Relaxed surfaces of CrSn6Ge6Te13 (R3)

Miller indices refer to the conventional cell with roughly a = 15.6 Å, c = 10.9 Å. A slab's termination, or an adsorbate's site, needn't be the most stable one. Unless it was free, the lattice is the bulk crystal's, which may come from another functional.

A (31-42) slab (3 Cr, 18 Ge, 18 Sn and 39 Te atoms, net moment 12 μB), relaxed in r2SCAN with the first 26 atoms held:
78
Lattice="9.7238 0 0 -1.4235 25.6647 0 0 0 20.8659" pbc="T T F"
Ge 0.701 20.155 10.237
Sn 0.247 0.419 10.275
Ge 6.132 2.342 10.28
Sn 2.183 4.382 10.315
Te 1.483 7.58 10.31
Ge 0.364 10.299 10.263
Ge 6.182 12.313 10.294
Te 1.617 17.476 10.338
Sn 4.533 18.284 10.332
Sn 8.095 6.435 10.395
Ge 4.22 8.254 10.351
Te 7.345 9.632 10.432
Ge 2.439 14.147 10.406
Sn 8.321 16.164 10.357
Te 3.581 21.482 10.437
Sn 6.556 22.168 10.417
Te -0.038 23.331 10.446
Cr 2.703 24.231 10.417
Te 3.339 1.459 10.547
Te 3.481 11.528 10.516
Te -0.277 13.344 10.49
Te 5.502 25.311 10.513
Te 8.994 3.55 10.557
Te 5.216 5.618 10.588
Te 5.453 15.388 10.629
Te 7.624 19.368 10.555
Te 8.474 6.603 7.24
Te 0.259 0.778 7.286
Te 2.292 4.802 7.272
Te 8.478 16.482 7.3
Te 4.66 18.56 7.32
Te 6.299 2.635 7.414
Cr 1.406 7.49 7.447
Te 4.153 8.568 7.37
Sn 7.216 9.219 7.387
Te 0.633 10.296 7.382
Te 6.272 12.472 7.421
Te 2.463 14.502 7.442
Te 0.796 20.448 7.411
Te 6.739 22.247 7.36
Sn 3.118 1.441 7.502
Sn 5.153 5.371 7.526
Sn -0.629 13.279 7.467
Ge 1.483 17.029 7.548
Sn 5.563 24.954 7.481
Sn 5.316 15.301 7.604
Ge 3.464 21.136 7.647
Ge -0.293 22.976 7.634
Te 2.678 24.277 7.631
Ge 8.96 3.363 7.676
Ge 3.271 11.134 7.68
Ge 7.322 19.136 7.694
Te 2.807 24.249 13.212
Te 6.171 2.576 13.335
Sn 1.23 7.357 13.342
Te 4.333 8.569 13.292
Ge 3.333 11.104 13.309
Ge 5.486 24.89 13.327
Ge 2.797 1.632 13.357
Ge 8.772 3.311 13.359
Ge 5.095 5.077 13.392
Te 0.629 10.446 13.354
Te 6.311 12.658 13.418
Te 2.777 14.447 13.39
Cr 5.455 15.344 13.449
Sn 1.584 17.052 13.4
Ge 7.262 18.913 13.385
Te 0.59 20.356 13.352
Te 0.239 0.81 13.479
Te 2.441 4.401 13.512
Te 8.146 6.551 13.491
Sn 7.163 9.332 13.46
Sn -0.588 13.179 13.52
Sn 3.33 21.236 13.462
Te 6.527 22.389 13.522
Sn -0.363 23.106 13.453
Te 8.225 16.373 13.56
Te 4.685 18.071 13.591

A (31-42) slab with H added as an adsorbate (3 Cr, 18 Ge, 1 H, 18 Sn and 39 Te atoms, net moment 11.2 μB), relaxed in r2SCAN with the first 52 atoms held:
79
Lattice="9.7238 0 0 -1.4235 25.6647 0 0 0 20.8659" pbc="T T F"
Te 0.259 0.778 6.036
Te 2.292 4.802 6.022
Te 8.474 6.603 5.99
Te 8.478 16.482 6.05
Te 4.153 8.568 6.12
Sn 7.216 9.219 6.137
Te 0.633 10.296 6.132
Te 4.66 18.56 6.07
Te 6.739 22.247 6.11
Te 6.299 2.635 6.164
Cr 1.406 7.49 6.197
Te 6.272 12.472 6.171
Sn -0.629 13.279 6.217
Te 2.463 14.502 6.192
Te 0.796 20.448 6.161
Sn 5.563 24.954 6.231
Sn 3.118 1.441 6.252
Sn 5.153 5.371 6.276
Ge 1.483 17.029 6.298
Ge 8.96 3.363 6.426
Ge 3.271 11.134 6.43
Sn 5.316 15.301 6.354
Ge 7.322 19.136 6.444
Ge 3.464 21.136 6.397
Ge -0.293 22.976 6.384
Te 2.678 24.277 6.381
Sn 0.247 0.419 9.025
Ge 6.132 2.342 9.03
Ge 0.364 10.299 9.013
Ge 6.182 12.313 9.044
Ge 0.701 20.155 8.987
Sn 2.183 4.382 9.065
Sn 8.095 6.435 9.145
Te 1.483 7.58 9.06
Ge 4.22 8.254 9.101
Sn 8.321 16.164 9.107
Te 1.617 17.476 9.088
Sn 4.533 18.284 9.082
Te 7.345 9.632 9.182
Te -0.277 13.344 9.24
Ge 2.439 14.147 9.156
Te 3.581 21.482 9.187
Sn 6.556 22.168 9.167
Te -0.038 23.331 9.196
Cr 2.703 24.231 9.167
Te 3.339 1.459 9.297
Te 8.994 3.55 9.307
Te 5.216 5.618 9.338
Te 3.481 11.528 9.266
Te 7.624 19.368 9.305
Te 5.502 25.311 9.263
Te 5.453 15.388 9.379
Te 4.341 8.568 12.044
Te 2.791 24.235 11.95
Ge 2.778 1.595 12.12
Te 6.171 2.516 12.082
Ge 8.765 3.261 12.117
Sn 1.246 7.346 12.095
Te 0.636 10.436 12.116
Ge 3.334 11.102 12.062
Te 2.781 14.448 12.141
Ge 7.242 18.945 12.144
Te 0.589 20.329 12.116
Te 0.224 0.772 12.235
Ge 5.113 5.024 12.155
Te 8.16 6.538 12.249
Sn 7.181 9.317 12.212
Te 6.322 12.66 12.166
Cr 5.462 15.341 12.189
Sn 1.567 17.061 12.153
Sn 3.318 21.274 12.23
Sn -0.416 23.063 12.231
Te 2.45 4.377 12.267
Sn -0.577 13.197 12.273
Te 8.224 16.365 12.313
Te 4.676 18.053 12.34
Te 6.533 22.21 12.327
Ge 5.393 24.714 12.71
H 5.022 24.405 14.224

A (31-42) slab with H added as an adsorbate (3 Cr, 18 Ge, 1 H, 18 Sn and 39 Te atoms, net moment 11 μB), relaxed in r2SCAN with the first 52 atoms held:
79
Lattice="9.7238 0 0 -1.4235 25.6647 0 0 0 20.8659" pbc="T T F"
Te 0.259 0.778 6.036
Te 2.292 4.802 6.022
Te 8.474 6.603 5.99
Te 8.478 16.482 6.05
Te 4.153 8.568 6.12
Sn 7.216 9.219 6.137
Te 0.633 10.296 6.132
Te 4.66 18.56 6.07
Te 6.739 22.247 6.11
Te 6.299 2.635 6.164
Cr 1.406 7.49 6.197
Te 6.272 12.472 6.171
Sn -0.629 13.279 6.217
Te 2.463 14.502 6.192
Te 0.796 20.448 6.161
Sn 5.563 24.954 6.231
Sn 3.118 1.441 6.252
Sn 5.153 5.371 6.276
Ge 1.483 17.029 6.298
Ge 8.96 3.363 6.426
Ge 3.271 11.134 6.43
Sn 5.316 15.301 6.354
Ge 7.322 19.136 6.444
Ge 3.464 21.136 6.397
Ge -0.293 22.976 6.384
Te 2.678 24.277 6.381
Sn 0.247 0.419 9.025
Ge 6.132 2.342 9.03
Ge 0.364 10.299 9.013
Ge 6.182 12.313 9.044
Ge 0.701 20.155 8.987
Sn 2.183 4.382 9.065
Sn 8.095 6.435 9.145
Te 1.483 7.58 9.06
Ge 4.22 8.254 9.101
Sn 8.321 16.164 9.107
Te 1.617 17.476 9.088
Sn 4.533 18.284 9.082
Te 7.345 9.632 9.182
Te -0.277 13.344 9.24
Ge 2.439 14.147 9.156
Te 3.581 21.482 9.187
Sn 6.556 22.168 9.167
Te -0.038 23.331 9.196
Cr 2.703 24.231 9.167
Te 3.339 1.459 9.297
Te 8.994 3.55 9.307
Te 5.216 5.618 9.338
Te 3.481 11.528 9.266
Te 7.624 19.368 9.305
Te 5.502 25.311 9.263
Te 5.453 15.388 9.379
Te 4.337 8.573 12.046
Te 2.809 24.239 11.968
Ge 2.796 1.625 12.109
Te 6.17 2.577 12.088
Ge 8.771 3.313 12.11
Ge 5.088 5.077 12.146
Sn 1.24 7.362 12.101
Te 0.627 10.446 12.116
Ge 3.331 11.108 12.062
Te 6.301 12.659 12.116
Te 2.778 14.447 12.101
Sn 1.544 17.049 12.146
Ge 7.242 18.906 12.142
Te 0.591 20.353 12.123
Ge 5.493 24.877 12.081
Te 0.234 0.806 12.238
Sn 7.173 9.328 12.21
Cr 5.43 15.328 12.206
Sn 3.334 21.224 12.211
Sn -0.355 23.107 12.204
Te 2.436 4.394 12.271
Te 8.153 6.545 12.251
Sn -0.597 13.18 12.267
Te 8.209 16.365 12.289
Te 4.673 18.053 12.293
Te 6.533 22.382 12.276
H 5.411 15.276 13.812

A (31-42) slab with H added as an adsorbate (3 Cr, 18 Ge, 1 H, 18 Sn and 39 Te atoms, net moment 11 μB), relaxed in r2SCAN with the first 52 atoms held:
79
Lattice="9.7238 0 0 -1.4235 25.6647 0 0 0 20.8659" pbc="T T F"
Te 4.685 18.071 6.025
Te 0.239 0.81 6.137
Te 2.441 4.401 6.104
Te 8.146 6.551 6.125
Sn -0.588 13.179 6.096
Te 8.225 16.373 6.056
Te 6.527 22.389 6.094
Ge 5.095 5.077 6.224
Sn 7.163 9.332 6.156
Te 6.311 12.658 6.198
Te 2.777 14.447 6.226
Cr 5.455 15.344 6.167
Sn 1.584 17.052 6.216
Ge 7.262 18.913 6.231
Sn 3.33 21.236 6.154
Sn -0.363 23.106 6.163
Ge 2.797 1.632 6.259
Te 6.171 2.576 6.281
Ge 8.772 3.311 6.257
Sn 1.23 7.357 6.274
Te 4.333 8.569 6.324
Te 0.629 10.446 6.262
Ge 3.333 11.104 6.307
Te 0.59 20.356 6.264
Ge 5.486 24.89 6.289
Te 2.807 24.249 6.404
Te 5.216 5.618 9.028
Te 5.453 15.388 8.987
Te 3.339 1.459 9.069
Te 8.994 3.55 9.059
Te 3.481 11.528 9.1
Te -0.277 13.344 9.126
Te 7.624 19.368 9.061
Te 5.502 25.311 9.102
Sn 8.095 6.435 9.221
Te 7.345 9.632 9.184
Ge 2.439 14.147 9.21
Te 3.581 21.482 9.179
Sn 6.556 22.168 9.198
Te -0.038 23.331 9.169
Cr 2.703 24.231 9.199
Sn 0.247 0.419 9.341
Ge 6.132 2.342 9.336
Sn 2.183 4.382 9.3
Te 1.483 7.58 9.306
Ge 4.22 8.254 9.265
Ge 6.182 12.313 9.322
Sn 8.321 16.164 9.259
Te 1.617 17.476 9.278
Sn 4.533 18.284 9.284
Ge 0.364 10.299 9.353
Ge 0.701 20.155 9.379
Ge 8.957 3.368 11.944
Ge 3.262 11.128 11.935
Ge 7.31 19.137 11.93
Sn 5.319 15.301 12.021
Ge 3.464 21.145 11.972
Ge -0.292 22.983 11.989
Te 2.677 24.285 11.987
Sn 3.12 1.447 12.112
Sn 5.156 5.373 12.09
Ge 1.484 17.027 12.073
Sn 5.573 24.959 12.141
Te 6.296 2.635 12.21
Cr 1.403 7.492 12.187
Te 4.151 8.561 12.216
Sn 7.205 9.219 12.224
Te 0.629 10.27 12.212
Te 6.269 12.46 12.206
Sn -0.636 13.272 12.151
Te 2.466 14.504 12.178
Te 0.797 20.457 12.208
Te 0.258 0.781 12.332
Te 2.285 4.822 12.316
Te 8.487 6.597 12.334
Te 8.479 16.474 12.321
Te 4.651 18.561 12.3
Te 6.741 22.245 12.267
H 1.43 7.541 13.797

A (31-42) slab with H added as an adsorbate (3 Cr, 18 Ge, 1 H, 18 Sn and 39 Te atoms, net moment 11.2 μB), relaxed in r2SCAN with the first 52 atoms held:
79
Lattice="9.7238 0 0 -1.4235 25.6647 0 0 0 20.8659" pbc="T T F"
Te 0.259 0.778 6.036
Te 2.292 4.802 6.022
Te 8.474 6.603 5.99
Te 8.478 16.482 6.05
Te 4.153 8.568 6.12
Sn 7.216 9.219 6.137
Te 0.633 10.296 6.132
Te 4.66 18.56 6.07
Te 6.739 22.247 6.11
Te 6.299 2.635 6.164
Cr 1.406 7.49 6.197
Te 6.272 12.472 6.171
Sn -0.629 13.279 6.217
Te 2.463 14.502 6.192
Te 0.796 20.448 6.161
Sn 5.563 24.954 6.231
Sn 3.118 1.441 6.252
Sn 5.153 5.371 6.276
Ge 1.483 17.029 6.298
Ge 8.96 3.363 6.426
Ge 3.271 11.134 6.43
Sn 5.316 15.301 6.354
Ge 7.322 19.136 6.444
Ge 3.464 21.136 6.397
Ge -0.293 22.976 6.384
Te 2.678 24.277 6.381
Sn 0.247 0.419 9.025
Ge 6.132 2.342 9.03
Ge 0.364 10.299 9.013
Ge 6.182 12.313 9.044
Ge 0.701 20.155 8.987
Sn 2.183 4.382 9.065
Sn 8.095 6.435 9.145
Te 1.483 7.58 9.06
Ge 4.22 8.254 9.101
Sn 8.321 16.164 9.107
Te 1.617 17.476 9.088
Sn 4.533 18.284 9.082
Te 7.345 9.632 9.182
Te -0.277 13.344 9.24
Ge 2.439 14.147 9.156
Te 3.581 21.482 9.187
Sn 6.556 22.168 9.167
Te -0.038 23.331 9.196
Cr 2.703 24.231 9.167
Te 3.339 1.459 9.297
Te 8.994 3.55 9.307
Te 5.216 5.618 9.338
Te 3.481 11.528 9.266
Te 7.624 19.368 9.305
Te 5.502 25.311 9.263
Te 5.453 15.388 9.379
Te 4.351 8.533 12.049
Te 2.807 24.212 11.951
Ge 2.8 1.658 12.122
Te 6.172 2.56 12.077
Ge 8.772 3.294 12.114
Ge 5.074 5.054 12.147
Sn 1.195 7.588 12.105
Te 0.614 10.496 12.06
Ge 3.28 11.035 12.062
Te 2.692 14.308 12.129
H -0.565 14.868 12.092
Ge 8.592 16.458 12.053
Sn 1.684 16.931 12.122
Te 0.55 20.308 12.071
Ge 5.494 24.846 12.099
Te 0.227 0.811 12.235
Te 2.432 4.374 12.245
Te 8.136 6.618 12.245
Sn 7.169 9.37 12.207
Te 6.268 12.753 12.204
Sn 3.276 21.191 12.213
Sn -0.364 23.063 12.215
Cr 5.257 15.32 12.329
Te 6.519 22.364 12.256
Te 4.27 17.974 12.427
Sn 8.635 13.585 13.549
Te 7.192 16.079 14.228

A (31-42) slab with CO added as an adsorbate (1 C, 3 Cr, 18 Ge, 1 O, 18 Sn and 39 Te atoms, net moment 12 μB), relaxed in r2SCAN with the first 52 atoms held:
80
Lattice="9.7238 0 0 -1.4235 25.6647 0 0 0 20.8659" pbc="T T F"
Te 0.259 0.778 6.036
Te 2.292 4.802 6.022
Te 8.474 6.603 5.99
Te 8.478 16.482 6.05
Te 4.153 8.568 6.12
Sn 7.216 9.219 6.137
Te 0.633 10.296 6.132
Te 4.66 18.56 6.07
Te 6.739 22.247 6.11
Te 6.299 2.635 6.164
Cr 1.406 7.49 6.197
Te 6.272 12.472 6.171
Sn -0.629 13.279 6.217
Te 2.463 14.502 6.192
Te 0.796 20.448 6.161
Sn 5.563 24.954 6.231
Sn 3.118 1.441 6.252
Sn 5.153 5.371 6.276
Ge 1.483 17.029 6.298
Ge 8.96 3.363 6.426
Ge 3.271 11.134 6.43
Sn 5.316 15.301 6.354
Ge 7.322 19.136 6.444
Ge 3.464 21.136 6.397
Ge -0.293 22.976 6.384
Te 2.678 24.277 6.381
Sn 0.247 0.419 9.025
Ge 6.132 2.342 9.03
Ge 0.364 10.299 9.013
Ge 6.182 12.313 9.044
Ge 0.701 20.155 8.987
Sn 2.183 4.382 9.065
Sn 8.095 6.435 9.145
Te 1.483 7.58 9.06
Ge 4.22 8.254 9.101
Sn 8.321 16.164 9.107
Te 1.617 17.476 9.088
Sn 4.533 18.284 9.082
Te 7.345 9.632 9.182
Te -0.277 13.344 9.24
Ge 2.439 14.147 9.156
Te 3.581 21.482 9.187
Sn 6.556 22.168 9.167
Te -0.038 23.331 9.196
Cr 2.703 24.231 9.167
Te 3.339 1.459 9.297
Te 8.994 3.55 9.307
Te 5.216 5.618 9.338
Te 3.481 11.528 9.266
Te 7.624 19.368 9.305
Te 5.502 25.311 9.263
Te 5.453 15.388 9.379
Te 2.82 24.237 11.984
Ge 2.797 1.636 12.107
Te 6.171 2.581 12.093
Ge 8.773 3.313 12.109
Ge 5.095 5.081 12.146
Sn 1.25 7.356 12.098
Te 4.34 8.576 12.05
Te 0.629 10.447 12.12
Ge 3.335 11.108 12.061
Te 6.29 12.661 12.115
Te 2.621 14.42 12.085
Cr 5.335 15.276 12.123
Sn 1.516 17.088 12.139
Ge 7.302 18.917 12.134
Te 0.607 20.378 12.128
Ge 5.503 24.885 12.082
Te 0.237 0.813 12.245
Sn 7.184 9.318 12.206
Sn 3.341 21.255 12.205
Sn -0.354 23.128 12.201
Te 2.44 4.402 12.279
Te 8.154 6.551 12.257
Sn -0.549 13.192 12.264
Te 8.32 16.394 12.267
Te 4.745 18.02 12.296
Te 6.544 22.391 12.28
C 5.483 15.226 14.12
O 5.534 15.193 15.254

A (31-42) slab with CO added as an adsorbate (1 C, 3 Cr, 18 Ge, 1 O, 18 Sn and 39 Te atoms, net moment 12 μB), relaxed in r2SCAN with the first 52 atoms held:
80
Lattice="9.7238 0 0 -1.4235 25.6647 0 0 0 20.8659" pbc="T T F"
Te 4.685 18.071 6.025
Te 0.239 0.81 6.137
Te 2.441 4.401 6.104
Te 8.146 6.551 6.125
Sn -0.588 13.179 6.096
Te 8.225 16.373 6.056
Te 6.527 22.389 6.094
Ge 5.095 5.077 6.224
Sn 7.163 9.332 6.156
Te 6.311 12.658 6.198
Te 2.777 14.447 6.226
Cr 5.455 15.344 6.167
Sn 1.584 17.052 6.216
Ge 7.262 18.913 6.231
Sn 3.33 21.236 6.154
Sn -0.363 23.106 6.163
Ge 2.797 1.632 6.259
Te 6.171 2.576 6.281
Ge 8.772 3.311 6.257
Sn 1.23 7.357 6.274
Te 4.333 8.569 6.324
Te 0.629 10.446 6.262
Ge 3.333 11.104 6.307
Te 0.59 20.356 6.264
Ge 5.486 24.89 6.289
Te 2.807 24.249 6.404
Te 5.216 5.618 9.028
Te 5.453 15.388 8.987
Te 3.339 1.459 9.069
Te 8.994 3.55 9.059
Te 3.481 11.528 9.1
Te -0.277 13.344 9.126
Te 7.624 19.368 9.061
Te 5.502 25.311 9.102
Sn 8.095 6.435 9.221
Te 7.345 9.632 9.184
Ge 2.439 14.147 9.21
Te 3.581 21.482 9.179
Sn 6.556 22.168 9.198
Te -0.038 23.331 9.169
Cr 2.703 24.231 9.199
Sn 0.247 0.419 9.341
Ge 6.132 2.342 9.336
Sn 2.183 4.382 9.3
Te 1.483 7.58 9.306
Ge 4.22 8.254 9.265
Ge 6.182 12.313 9.322
Sn 8.321 16.164 9.259
Te 1.617 17.476 9.278
Sn 4.533 18.284 9.284
Ge 0.364 10.299 9.353
Ge 0.701 20.155 9.379
Ge 8.966 3.357 11.944
Ge 3.282 11.134 11.93
Ge 7.3 19.156 11.929
Sn 5.324 15.318 12.021
Ge 3.456 21.16 11.969
Ge -0.292 22.978 11.988
Te 2.684 24.279 11.994
Sn 3.126 1.449 12.11
Sn 5.178 5.376 12.088
Cr 1.273 7.416 12.085
Ge 1.488 17.021 12.074
Sn 5.574 24.956 12.139
Te 6.293 2.623 12.204
Te 4.225 8.58 12.2
Sn 7.149 9.248 12.22
Te 0.67 10.259 12.199
Te 6.289 12.49 12.202
Sn -0.628 13.305 12.15
Te 2.483 14.504 12.176
Te 0.798 20.454 12.209
Te 0.26 0.773 12.33
Te 2.244 4.767 12.3
Te 8.272 6.55 12.323
Te 8.491 16.453 12.325
Te 4.654 18.569 12.302
Te 6.744 22.228 12.271
C 1.362 7.445 14.089
O 1.397 7.459 15.225
